Relaxed structures from a DFT study of Se on N's site at the I1 stacking fault on (0001) in AlN (P63mc)

They can include metastable forms and reference structures, such as a clean host or a free molecule. Learned potentials proposed many of the starting structures, and made any amorphous part.

A guest at one site (Al132N131Se, charge +1), relaxed in r2SCAN:
264
Lattice="9.3213 -5.3817 0 0 10.7633 0 -1.5536 0.8969 27.4203" pbc="T T T"
N 4.666 -2.693 1.866
N 7.763 -2.688 1.863
N 0.002 0.002 1.893
N 3.105 0.002 1.893
N 6.219 -0.003 1.866
N 1.554 2.689 1.893
N 4.665 2.694 1.863
N 7.763 2.689 1.866
N 0 5.387 1.866
N 3.107 5.387 1.866
N 6.21 5.379 1.866
N 1.554 8.068 1.863
Al 4.675 0.904 2.439
Al -0.013 3.597 2.439
Al 3.12 3.597 2.439
Al 7.754 6.285 2.439
Al -0.001 8.954 2.439
Al 3.109 8.954 2.439
Al 6.213 -1.793 2.453
Al 1.554 0.897 2.473
Al 7.768 0.897 2.452
Al 6.215 3.589 2.453
Al 1.554 6.278 2.453
Al 4.661 6.279 2.452
N 4.685 0.907 4.335
N -0.02 3.604 4.335
N 3.127 3.604 4.335
N 7.744 6.288 4.335
N -0.004 8.944 4.335
N 3.111 8.944 4.335
N 6.213 -1.793 4.358
N 1.554 0.897 4.431
N 7.768 0.897 4.355
N 6.215 3.589 4.358
N 1.554 6.278 4.358
N 4.661 6.279 4.355
Al 7.765 -2.689 4.94
Al 3.168 -0.035 4.87
Al 6.224 -0.002 4.941
Al 4.663 2.693 4.94
Al 7.761 2.684 4.941
Al 1.554 2.762 4.87
Al -0.003 5.391 4.941
Al 3.11 5.391 4.941
Al 6.205 5.38 4.941
Al 1.554 8.07 4.94
Al 4.668 8.066 4.941
Al -0.061 10.728 4.87
N 4.671 -2.694 6.846
N 3.158 -0.029 6.759
N 6.222 -0.007 6.846
N 7.758 2.688 6.845
N 1.554 2.75 6.759
N 0.002 5.392 6.846
N 3.105 5.392 6.846
N 6.206 5.375 6.846
N -0.051 10.734 6.759
N 7.779 -2.697 6.854
Al 1.554 0.897 6.903
N 4.65 2.685 6.854
N 1.554 8.085 6.854
Al 3.12 -1.796 7.428
Al 6.222 -1.798 7.439
Al 4.669 0.887 7.428
Al 7.768 0.897 7.429
Al 0.004 3.601 7.428
Al 3.103 3.601 7.428
Al 6.207 3.584 7.439
Al 1.554 6.288 7.439
Al 4.661 6.279 7.429
Al 7.759 6.269 7.428
Al -0.013 8.967 7.428
Se 1.554 0.897 9.248
N 4.729 0.886 9.346
N 7.768 0.897 9.332
N -0.024 3.652 9.346
N 3.131 3.652 9.346
N 4.661 6.279 9.332
N 7.7 6.268 9.346
N -0.044 8.917 9.346
N 3.151 8.917 9.346
N 6.227 -1.801 9.35
N 6.201 3.581 9.35
N 1.554 6.294 9.35
Al 6.268 -0.014 9.947
Al 7.729 2.651 9.947
Al -0.015 5.435 9.947
Al 3.122 5.435 9.947
Al 6.16 5.368 9.947
Al 4.7 8.033 9.947
Al 7.775 -2.695 9.952
Al 4.653 2.687 9.952
Al 1.554 8.081 9.952
Al 3.391 -0.164 10.07
Al 1.554 3.019 10.07
Al -0.284 10.599 10.07
N 4.667 -2.696 11.849
N 6.222 -0.003 11.849
N 7.761 2.686 11.849
N -0.001 5.39 11.849
N 3.108 5.39 11.849
N 6.207 5.379 11.849
N 7.774 -2.694 11.854
N 3.143 -0.021 11.903
N 1.554 2.733 11.903
N 4.655 2.688 11.854
N 1.554 8.08 11.854
N -0.036 10.743 11.903
Al 1.554 0.897 12.442
Al 6.217 -1.795 12.455
Al 4.686 0.905 12.488
Al 7.768 0.897 12.463
Al -0.02 3.606 12.488
Al 3.127 3.606 12.488
Al 6.212 3.586 12.455
Al 1.554 6.282 12.455
Al 4.661 6.279 12.463
Al 7.742 6.287 12.488
Al -0.006 8.944 12.488
Al 3.113 8.944 12.488
N 1.554 0.897 14.348
N 7.761 -4.481 14.377
N 6.212 -1.793 14.359
N 4.668 0.901 14.377
N 7.768 0.897 14.363
N -0.007 3.592 14.377
N 3.114 3.592 14.377
N 6.216 3.589 14.359
N 1.554 6.277 14.359
N 4.661 6.279 14.363
N 0 8.962 14.377
N 3.108 8.962 14.377
Al 6.209 -3.583 14.983
Al 1.554 -0.896 14.977
Al 4.662 -0.897 14.98
Al 7.761 -0.894 14.983
Al 0 1.794 14.977
Al 3.107 1.794 14.977
Al 6.22 1.799 14.983
Al 1.554 4.486 14.98
Al 4.668 4.487 14.983
Al 7.767 4.484 14.98
Al 0.001 7.169 14.983
Al 3.106 7.169 14.983
N 6.212 -3.585 16.87
N 1.554 -0.895 16.865
N 4.661 -0.897 16.868
N 7.765 -0.896 16.87
N 0.001 1.793 16.865
N 3.106 1.793 16.865
N 6.216 1.796 16.87
N 1.554 4.485 16.868
N 4.664 4.486 16.87
N 7.768 4.485 16.868
N 0.001 7.173 16.87
N 3.106 7.173 16.87
Al 7.768 -4.484 17.463
Al 3.107 -1.794 17.463
Al 6.213 -1.793 17.468
Al 1.553 0.897 17.465
Al 4.661 0.898 17.463
Al 7.768 0.897 17.468
Al -0.001 3.588 17.463
Al 3.108 3.588 17.463
Al 6.216 3.589 17.468
Al 1.553 6.277 17.468
Al 4.661 6.279 17.468
Al 0 8.969 17.463
N 7.768 -4.484 19.354
N 3.107 -1.794 19.354
N 6.214 -1.793 19.358
N 1.553 0.897 19.355
N 4.66 0.898 19.354
N 7.768 0.897 19.358
N 0 3.588 19.354
N 3.107 3.588 19.354
N 6.215 3.588 19.358
N 1.553 6.278 19.358
N 4.661 6.279 19.358
N 0 8.97 19.354
Al 6.215 -3.588 19.95
Al 1.553 -0.896 19.949
Al 4.66 -0.896 19.949
Al 7.768 -0.897 19.95
Al 0 1.794 19.949
Al 3.107 1.794 19.949
Al 6.214 1.794 19.95
Al 1.553 4.484 19.949
Al 4.66 4.485 19.95
Al 7.769 4.486 19.949
Al 0 7.176 19.95
Al 3.107 7.176 19.95
N 6.215 -3.588 21.843
N 1.553 -0.896 21.842
N 4.661 -0.897 21.842
N 7.768 -0.897 21.843
N 0 1.794 21.842
N 3.106 1.794 21.842
N 6.214 1.794 21.842
N 1.553 4.484 21.842
N 4.66 4.485 21.843
N 7.768 4.486 21.842
N 0 7.177 21.843
N 3.107 7.176 21.842
Al 7.768 -4.484 22.433
Al 3.106 -1.793 22.431
Al 6.215 -1.794 22.432
Al 1.553 0.898 22.432
Al 4.66 0.898 22.431
Al 7.768 0.897 22.431
Al 0 3.587 22.433
Al 3.106 3.588 22.432
Al 6.215 3.589 22.43
Al 1.554 6.278 22.43
Al 4.661 6.279 22.431
Al 0 8.971 22.432
N 7.769 -4.484 24.329
N 3.106 -1.793 24.326
N 6.215 -1.794 24.328
N 1.552 0.898 24.329
N 4.659 0.898 24.326
N 7.768 0.896 24.326
N 0 3.587 24.329
N 3.106 3.587 24.328
N 6.216 3.589 24.326
N 1.554 6.278 24.326
N 4.662 6.28 24.326
N 0 8.971 24.328
Al 6.215 -3.588 24.914
Al 1.554 -0.895 24.914
Al 4.66 -0.896 24.908
Al 7.769 -0.897 24.914
Al 0 1.794 24.917
Al 3.106 1.793 24.914
Al 6.214 1.794 24.909
Al 1.552 4.485 24.914
Al 4.661 4.485 24.908
Al 7.768 4.486 24.914
Al 0 7.176 24.908
Al 3.107 7.176 24.909
N 6.216 -3.589 26.814
N 1.554 -0.894 26.814
N 4.661 -0.897 26.804
N 7.77 -0.897 26.814
N 0 1.794 26.819
N 3.105 1.792 26.814
N 6.214 1.794 26.805
N 1.551 4.485 26.814
N 4.661 4.485 26.804
N 7.767 4.488 26.814
N 0 7.176 26.804
N 3.107 7.176 26.805
Al 3.11 -1.795 27.388
Al 6.212 -1.792 27.386
Al -1.553 0.898 27.401
Al 1.553 0.898 27.401
Al 4.663 0.895 27.388
Al 7.768 0.901 27.388
Al 0 3.587 27.401
Al 3.109 3.589 27.386
Al 6.211 3.587 27.388
Al 1.553 6.282 27.388
Al 4.658 6.277 27.388
Al 0 8.967 27.386

A guest at one site (Al132N131Se, charge +1), relaxed in r2SCAN:
264
Lattice="9.3213 -5.3817 0 0 10.7633 0 -1.5536 0.8969 27.4203" pbc="T T T"
Se 1.554 2.691 1.776
N 4.661 -2.69 1.859
N 7.7 -2.679 1.873
N 3.131 -0.064 1.873
N 6.202 0.008 1.877
N 4.729 2.702 1.873
N 7.768 2.691 1.859
N -0.044 5.435 1.873
N 3.151 5.435 1.873
N 6.227 5.389 1.877
N 1.554 8.058 1.877
N -0.024 10.699 1.873
Al 7.775 -4.48 2.479
Al 6.16 -1.78 2.474
Al 4.654 0.901 2.479
Al 7.729 0.937 2.474
Al 6.268 3.602 2.474
Al 1.554 6.271 2.479
Al 4.7 6.319 2.474
Al -0.015 8.916 2.474
Al 3.122 8.916 2.474
Al 9.037 -1.629 2.597
Al 1.554 0.569 2.597
Al 3.392 3.752 2.597
N 7.773 -4.481 4.38
N 6.207 -1.791 4.375
N 1.554 0.856 4.43
N 4.655 0.9 4.38
N 7.762 0.902 4.375
N -0.036 3.609 4.43
N 3.143 3.609 4.43
N 6.221 3.591 4.375
N 1.554 6.273 4.38
N 4.667 6.284 4.375
N -0.001 8.962 4.375
N 3.108 8.962 4.375
Al 4.661 -2.691 4.989
Al 7.742 -2.7 5.014
Al 3.128 -0.017 5.014
Al 6.212 0.002 4.983
Al 1.554 2.691 4.967
Al 4.686 2.682 5.014
Al 7.768 2.691 4.989
Al -0.005 5.409 5.014
Al 3.112 5.409 5.014
Al 6.216 5.383 4.983
Al 1.554 8.07 4.983
Al -0.021 10.746 5.014
N 4.661 -2.691 6.878
N 7.76 -2.695 6.892
N 3.115 -0.004 6.892
N 6.215 0 6.875
N 1.554 2.691 6.861
N 4.668 2.687 6.892
N 7.768 2.691 6.878
N 0 5.391 6.892
N 3.107 5.391 6.892
N 6.213 5.381 6.875
N 1.554 8.074 6.875
N -0.007 10.759 6.892
Al 6.21 -1.791 7.486
Al 1.554 0.897 7.476
Al 4.666 0.894 7.491
Al 7.764 0.899 7.486
Al 0 3.588 7.476
Al 3.107 3.588 7.476
Al 6.218 3.59 7.486
Al 1.554 6.285 7.491
Al 4.665 6.281 7.486
Al 7.762 6.276 7.491
Al 0 8.965 7.486
Al 3.107 8.965 7.486
N 6.213 -1.792 9.373
N 1.554 0.898 9.366
N 4.662 0.896 9.376
N 7.766 0.898 9.373
N 0.001 3.587 9.366
N 3.106 3.587 9.366
N 6.216 3.589 9.374
N 1.554 6.28 9.376
N 4.663 6.279 9.373
N 7.766 6.278 9.376
N 0.001 8.967 9.374
N 3.107 8.967 9.374
Al 4.661 -2.691 9.973
Al 7.768 -2.69 9.968
Al 0.001 0 9.968
Al 3.106 0 9.968
Al 6.214 0 9.974
Al 1.554 2.691 9.967
Al 4.66 2.692 9.968
Al 7.768 2.691 9.973
Al -0.001 5.381 9.968
Al 3.108 5.381 9.968
Al 6.214 5.382 9.974
Al 1.554 8.073 9.974
N 4.661 -2.691 11.862
N 7.768 -2.69 11.859
N 0.001 0 11.859
N 3.106 0 11.859
N 6.214 0 11.863
N 1.553 2.691 11.858
N 4.66 2.691 11.859
N 7.768 2.691 11.862
N 0 5.381 11.859
N 3.108 5.381 11.859
N 6.214 5.382 11.863
N 1.554 8.073 11.863
Al 7.769 -4.484 12.453
Al 3.107 -1.793 12.455
Al 6.215 -1.794 12.455
Al 1.553 0.897 12.453
Al 4.66 0.897 12.454
Al 7.768 0.896 12.455
Al 0 3.588 12.454
Al 3.107 3.588 12.453
Al 6.214 3.587 12.455
Al 1.553 6.278 12.453
Al 4.66 6.278 12.455
Al 0 8.97 12.455
N 7.768 -4.484 14.359
N 3.107 -1.793 14.36
N 6.215 -1.794 14.36
N 1.553 0.898 14.359
N 4.66 0.897 14.36
N 7.768 0.896 14.36
N 0 3.588 14.359
N 3.106 3.588 14.359
N 6.214 3.587 14.36
N 1.553 6.278 14.359
N 4.661 6.279 14.361
N 0 8.969 14.361
Al 6.215 -3.588 14.961
Al 1.554 -0.896 14.96
Al 4.661 -0.897 14.96
Al 7.769 -0.897 14.962
Al 0 1.794 14.962
Al 3.106 1.794 14.961
Al 6.215 1.793 14.96
Al 1.553 4.484 14.962
Al 4.66 4.484 14.96
Al 7.767 4.486 14.96
Al 0 7.175 14.961
Al 3.106 7.175 14.96
N 6.215 -3.587 16.857
N 1.554 -0.895 16.855
N 4.662 -0.898 16.855
N 7.769 -0.898 16.858
N 0 1.795 16.857
N 3.106 1.795 16.857
N 6.215 1.793 16.855
N 1.553 4.484 16.857
N 4.659 4.484 16.855
N 7.768 4.486 16.855
N 0 7.174 16.857
N 3.106 7.175 16.855
Al 7.769 -4.484 17.442
Al 3.107 -1.794 17.437
Al 6.215 -1.793 17.442
Al 1.552 0.898 17.442
Al 4.661 0.897 17.437
Al 7.768 0.896 17.442
Al 0 3.588 17.445
Al 3.106 3.589 17.442
Al 6.214 3.588 17.437
Al 1.554 6.277 17.442
Al 4.66 6.278 17.437
Al 0 8.97 17.437
N 7.77 -4.484 19.342
N 3.107 -1.794 19.333
N 6.216 -1.792 19.342
N 1.551 0.898 19.342
N 4.661 0.897 19.332
N 7.767 0.894 19.342
N 0 3.588 19.347
N 3.105 3.59 19.342
N 6.214 3.588 19.333
N 1.554 6.276 19.342
N 4.661 6.279 19.332
N 0 8.969 19.332
Al 4.658 -0.895 19.916
Al 7.769 -0.897 19.929
Al 0 1.795 19.929
Al 3.109 1.793 19.914
Al 6.211 1.795 19.916
Al 1.553 4.484 19.929
Al 4.663 4.487 19.916
Al 7.768 4.481 19.916
Al 0 7.178 19.914
Al 3.11 7.177 19.916
Al 6.212 7.174 19.914
Al 1.553 9.863 19.916
N 4.656 -0.894 21.814
N 7.77 -0.898 21.841
N 0 1.797 21.841
N 3.112 1.791 21.811
N 6.209 1.796 21.814
N 1.552 4.484 21.841
N 4.665 4.488 21.814
N 7.768 4.479 21.814
N 0 7.181 21.811
N 3.112 7.178 21.814
N 6.21 7.173 21.811
N 1.553 9.861 21.814
Al 3.107 -1.794 22.4
Al 6.2 -1.8 22.387
Al 1.566 0.888 22.387
Al 4.662 0.897 22.401
Al 7.766 0.913 22.387
Al 0 3.588 22.421
Al 3.121 3.581 22.387
Al 6.214 3.588 22.4
Al 1.555 6.294 22.387
Al 4.66 6.278 22.401
Al 7.755 6.27 22.387
Al 0 8.971 22.401
N 3.107 -1.794 24.303
N 6.19 -1.803 24.283
N 1.574 0.881 24.283
N 4.662 0.897 24.305
N 7.764 0.923 24.283
N 3.131 3.579 24.283
N 6.214 3.588 24.303
N 1.558 6.305 24.283
N 4.66 6.278 24.305
N 7.748 6.263 24.283
N 0 8.971 24.305
N 0 3.588 24.378
Al 7.707 -0.862 24.818
Al 0 1.724 24.818
Al 1.615 4.52 24.818
Al 4.651 -0.894 24.889
Al 3.11 1.793 24.888
Al 6.207 1.801 24.889
Al 4.67 4.487 24.889
Al 7.765 4.476 24.889
Al 0 7.179 24.888
Al 3.114 7.183 24.889
Al 6.212 7.174 24.888
Al 1.556 9.857 24.889
N 7.717 -0.867 26.706
N 0 1.735 26.706
N 1.605 4.515 26.706
N 6.225 -3.581 26.802
N 4.653 -0.89 26.793
N 3.096 1.8 26.802
N 6.204 1.798 26.793
N 4.669 4.492 26.793
N 7.77 4.475 26.793
N 0 7.163 26.802
N 3.117 7.179 26.793
N 1.552 9.857 26.793
Al 0 3.588 26.852
Al 3.107 -1.794 27.377
Al 6.205 -1.784 27.376
Al 1.549 0.885 27.376
Al 4.653 0.902 27.386
Al 7.755 0.9 27.376
Al 3.116 3.598 27.376
Al 6.214 3.588 27.377
Al 1.567 6.282 27.376
Al 4.668 6.283 27.386
Al 0 8.961 27.386
Al -1.549 11.648 27.376

A guest at one site (Al132N131Se, charge +1), relaxed in r2SCAN:
264
Lattice="9.3213 -5.3817 0 0 10.7633 0 -1.5536 0.8969 27.4203" pbc="T T T"
Al 3.392 -0.164 0.107
Al 1.554 3.02 0.107
Al 9.037 5.218 0.107
N 4.667 -2.695 1.885
N 7.773 -2.694 1.889
N 3.143 -0.02 1.939
N 6.221 -0.003 1.885
N 1.554 2.733 1.939
N 4.655 2.688 1.889
N 7.762 2.687 1.885
N -0.001 5.39 1.885
N 3.108 5.39 1.885
N 6.207 5.379 1.885
N 1.554 8.079 1.889
N -0.036 10.743 1.939
Al 6.216 -1.795 2.492
Al 1.554 0.897 2.477
Al 4.686 0.906 2.524
Al 7.768 0.897 2.498
Al -0.021 3.606 2.524
Al 3.128 3.606 2.524
Al 6.212 3.587 2.492
Al 1.554 6.282 2.492
Al 4.661 6.279 2.498
Al 7.742 6.288 2.524
Al -0.005 8.943 2.524
Al 3.112 8.943 2.524
N 7.76 -4.48 4.402
N 6.213 -1.793 4.384
N 1.554 0.897 4.37
N 4.668 0.901 4.402
N 7.768 0.897 4.387
N -0.007 3.593 4.402
N 3.115 3.593 4.402
N 6.215 3.589 4.385
N 1.554 6.278 4.384
N 4.661 6.279 4.387
N 0 8.961 4.402
N 3.107 8.961 4.402
Al 4.665 -2.693 4.996
Al 7.762 -2.687 5.001
Al 0 0 4.985
Al 3.107 0 4.985
Al 6.218 -0.002 4.996
Al 1.554 2.691 4.985
Al 4.666 2.694 5.001
Al 7.764 2.689 4.996
Al 0 5.387 4.996
Al 3.107 5.387 4.996
Al 6.21 5.38 4.996
Al 1.554 8.067 5.001
N 4.663 -2.691 6.883
N 7.766 -2.69 6.885
N 0.001 0.001 6.875
N 3.106 0.001 6.875
N 6.216 -0.001 6.883
N 1.554 2.69 6.875
N 4.662 2.692 6.886
N 7.766 2.691 6.883
N 0.001 5.384 6.883
N 3.107 5.384 6.883
N 6.213 5.38 6.883
N 1.554 8.071 6.886
Al 7.768 -4.485 7.477
Al 3.108 -1.793 7.477
Al 6.214 -1.794 7.483
Al 1.554 0.897 7.476
Al 4.66 0.896 7.477
Al 7.768 0.897 7.482
Al 0.001 3.588 7.477
Al 3.106 3.588 7.477
Al 6.214 3.588 7.484
Al 1.554 6.279 7.484
Al 4.661 6.279 7.482
Al -0.001 8.971 7.477
N 7.768 -4.485 9.368
N 3.107 -1.793 9.368
N 6.214 -1.793 9.372
N 1.553 0.897 9.367
N 4.66 0.897 9.368
N 7.768 0.897 9.371
N 0.001 3.588 9.368
N 3.106 3.588 9.368
N 6.215 3.588 9.372
N 1.554 6.279 9.372
N 4.661 6.279 9.371
N 0 8.971 9.368
Al 4.66 -2.69 9.964
Al 7.769 -2.691 9.962
Al 0 0.001 9.962
Al 3.107 0.001 9.962
Al 6.214 0.001 9.964
Al 1.554 2.691 9.962
Al 4.66 2.691 9.962
Al 7.769 2.691 9.964
Al 0 5.381 9.964
Al 3.107 5.381 9.964
Al 6.215 5.383 9.964
Al 1.553 8.074 9.962
N 4.66 -2.69 11.856
N 7.768 -2.691 11.856
N 0 0.001 11.856
N 3.106 0.001 11.855
N 6.214 0 11.856
N 1.554 2.691 11.856
N 4.661 2.692 11.855
N 7.769 2.691 11.856
N 0 5.381 11.856
N 3.108 5.381 11.856
N 6.215 5.383 11.856
N 1.553 8.073 11.855
Al 7.769 -4.484 12.447
Al 3.106 -1.793 12.444
Al 6.215 -1.794 12.446
Al 1.553 0.898 12.446
Al 4.66 0.898 12.444
Al 7.768 0.897 12.445
Al 0 3.587 12.447
Al 3.107 3.588 12.446
Al 6.215 3.588 12.444
Al 1.554 6.278 12.444
Al 4.661 6.279 12.445
Al 0 8.97 12.446
N 7.769 -4.484 14.356
N 3.106 -1.793 14.352
N 6.215 -1.794 14.355
N 1.553 0.898 14.355
N 4.659 0.898 14.352
N 7.768 0.896 14.353
N 0 3.587 14.356
N 3.106 3.587 14.355
N 6.215 3.589 14.352
N 1.554 6.278 14.352
N 4.662 6.28 14.353
N 0 8.971 14.355
Al 4.66 -0.896 14.948
Al 6.214 1.794 14.948
Al 4.661 4.485 14.948
Al 0 7.175 14.948
Al 3.107 7.176 14.948
Al 6.215 -3.588 14.953
Al 1.554 -0.895 14.953
Al 7.769 -0.897 14.953
Al 0 1.794 14.956
Al 3.106 1.793 14.953
Al 1.552 4.485 14.953
Al 7.767 4.486 14.953
N 4.661 -0.897 16.842
N 6.214 1.794 16.843
N 4.661 4.485 16.842
N 0 7.176 16.842
N 3.107 7.176 16.843
N 6.216 -3.589 16.852
N 1.554 -0.894 16.852
N 7.77 -0.897 16.852
N 0 1.794 16.858
N 3.105 1.792 16.852
N 1.551 4.484 16.852
N 7.767 4.487 16.852
Al 7.769 -4.484 17.439
Al 3.11 -1.795 17.426
Al 6.212 -1.792 17.424
Al 1.553 0.898 17.439
Al 4.663 0.895 17.426
Al 7.768 0.9 17.426
Al 0 3.587 17.439
Al 3.109 3.589 17.424
Al 6.211 3.587 17.426
Al 1.553 6.282 17.426
Al 4.658 6.277 17.426
Al 0 8.967 17.424
N 3.112 -1.796 19.324
N 6.21 -1.791 19.321
N 4.665 0.894 19.324
N 7.768 0.903 19.324
N 3.112 3.591 19.321
N 6.209 3.586 19.324
N 1.553 6.284 19.324
N 4.656 6.276 19.324
N 0 8.965 19.321
N 7.77 -4.483 19.351
N 1.551 0.898 19.351
N 0 3.586 19.351
Al 4.66 -0.896 19.911
Al 7.755 -0.888 19.897
Al 0 1.794 19.931
Al 3.121 1.801 19.897
Al 6.214 1.794 19.91
Al 1.566 4.494 19.897
Al 4.662 4.486 19.911
Al 7.766 4.47 19.897
Al 0 7.175 19.911
Al 3.107 7.176 19.91
Al 6.2 7.182 19.897
Al 1.555 9.851 19.897
N 4.66 -0.896 21.815
N 7.748 -0.88 21.792
N 3.131 1.804 21.792
N 6.214 1.794 21.813
N 1.574 4.501 21.792
N 4.662 4.486 21.815
N 7.764 4.459 21.792
N 0 7.175 21.815
N 3.107 7.176 21.813
N 6.19 7.185 21.792
N 1.557 9.841 21.792
N 0 1.794 21.888
Al 1.615 0.862 22.328
Al 0 3.658 22.328
Al 7.707 6.244 22.328
Al 6.212 -1.792 22.398
Al 4.67 0.895 22.399
Al 7.765 0.907 22.399
Al 3.11 3.59 22.398
Al 6.207 3.581 22.399
Al 1.556 6.288 22.399
Al 4.651 6.277 22.399
Al 0 8.967 22.398
Al 3.114 8.963 22.399
N 1.605 0.868 24.216
N 0 3.647 24.216
N 7.717 6.249 24.216
N 3.117 -1.797 24.303
N 6.225 -1.8 24.311
N 4.669 0.891 24.303
N 7.77 0.907 24.303
N 3.096 3.582 24.311
N 6.204 3.585 24.303
N 1.552 6.289 24.303
N 4.653 6.272 24.303
N 0 8.982 24.311
Al 0 1.794 24.361
Al 1.567 -0.899 24.885
Al 4.668 -0.901 24.896
Al 7.772 -0.884 24.886
Al 3.116 1.784 24.885
Al 6.214 1.794 24.887
Al 1.549 4.498 24.886
Al 4.653 4.481 24.896
Al 7.755 4.482 24.885
Al 0 7.185 24.896
Al 3.107 7.176 24.887
Al 6.206 7.166 24.886
Se 0 1.794 26.706
N 4.673 -0.904 26.807
N 7.744 -0.832 26.803
N 3.175 1.783 26.803
N 6.214 1.794 26.789
N 7.724 4.432 26.803
N 1.578 4.55 26.803
N 4.648 4.478 26.807
N 0 7.191 26.807
N 3.107 7.176 26.789
N 6.146 7.165 26.803
N 1.597 9.814 26.803
Al 6.221 -1.798 27.409
Al 4.715 0.883 27.404
Al 7.753 0.951 27.404
Al 6.175 3.548 27.404
Al 3.1 3.584 27.409
Al 1.569 6.333 27.404
Al 4.607 6.265 27.404
Al 3.146 8.93 27.404
Al 0 8.978 27.409
